Relaxed crystal structures

Li2MnC (P6/mmm), relaxed in r2SCAN:
{"group": "P6/mmm", "cell": {"a": 3.882, "c": 3.8}, "sites": [["C", "1a", 0, 0, 0], ["Mn", "1b", 0, 0, 0.5], ["Li", "2c", "1/3", "2/3", 0]]}

CaMnC (P4/mmm), relaxed in r2SCAN:
{"group": "P4/mmm", "cell": {"a": 3.711, "c": 3.828}, "sites": [["C", "1a", 0, 0, 0], ["Mn", "1b", 0, 0, 0.5], ["Ca", "1c", 0.5, 0.5, 0]]}

Mn2C (I4/m), relaxed in r2SCAN:
{"group": "I4/m", "cell": {"a": 9.878, "c": 2.9}, "sites": [["C", "8h", 0.3508, 0.1767, 0], ["Mn", "8h", 0.1448, 0.1823, 0], ["Mn", "8h", 0.5465, 0.1568, 0]]}

CmC2 (Cmcm), relaxed in r2SCAN:
{"group": "Cmcm", "cell": {"a": 3.823, "b": 8.452, "c": 4.816}, "sites": [["Cm", "4c", 0, 0.1459, 0.25], ["C", "8f", 0, 0.4318, 0.0952]]}

CmC6 (Cmcm), relaxed in r2SCAN:
{"group": "Cmcm", "cell": {"a": 4.15, "b": 18.04, "c": 4.338}, "sites": [["Cm", "4c", 0, 0.1971, 0.25], ["C", "8f", 0, 0.3282, 0.0859], ["C", "8f", 0, 0.397, 0.5818], ["C", "8f", 0, 0.4664, 0.0842]]}

FeC3 (Immm), relaxed in r2SCAN:
{"group": "Immm", "cell": {"a": 3.549, "b": 33.939, "c": 2.474}, "sites": [["C", "4g", 0, 0.0209, 0], ["C", "4h", 0, 0.0417, 0.5], ["C", "4h", 0, 0.0836, 0.5], ["C", "4g", 0, 0.1043, 0], ["C", "4g", 0, 0.1465, 0], ["C", "4h", 0, 0.1691, 0.5], ["Fe", "4h", 0, 0.2305, 0.5], ["Fe", "4h", 0, 0.3101, 0.5]]}

Mn8SnC4 (I4/m), relaxed in r2SCAN:
{"group": "I4/m", "cell": {"a": 9.983, "c": 2.953}, "sites": [["C", "8h", 0.3485, 0.1744, 0], ["Mn", "8h", 0.1491, 0.1924, 0], ["Mn", "8h", 0.5432, 0.161, 0], ["Sn", "2b", 0, 0, 0.5]]}

Mn6Sn2C3 (P42/m), relaxed in r2SCAN:
{"group": "P4_2/m", "cell": {"a": 9.795, "c": 2.996}, "sites": [["C", "4j", 0.2391, 1.0069, 0], ["C", "2c", 0, 0.5, 0], ["Mn", "4j", 0.1024, 0.8538, 0], ["Mn", "4j", 0.4195, 0.1221, 0], ["Mn", "4j", 0.0836, 0.329, 0], ["Sn", "4j", 0.6456, 0.32, 0]]}

Mn6C3Sb2 (P42/m), relaxed in r2SCAN:
{"group": "P4_2/m", "cell": {"a": 9.919, "c": 3.006}, "sites": [["C", "4j", 0.2363, 0.0122, 0], ["C", "2c", 0, 0.5, 0], ["Mn", "4j", 0.105, 0.8572, 0], ["Mn", "4j", 0.4193, 0.1177, 0], ["Mn", "4j", 0.078, 0.3262, 0], ["Sb", "4j", 0.6543, 0.3099, 0]]}

Mn6In2C3 (P42/m), relaxed in r2SCAN:
{"group": "P4_2/m", "cell": {"a": 9.776, "c": 2.949}, "sites": [["C", "4j", 0.2399, 0.9996, 0], ["C", "2c", 0, 0.5, 0], ["Mn", "4j", 0.0971, 0.8524, 0], ["Mn", "4j", 0.417, 0.119, 0], ["Mn", "4j", 0.093, 0.3312, 0], ["In", "4j", 0.6405, 0.3341, 0]]}
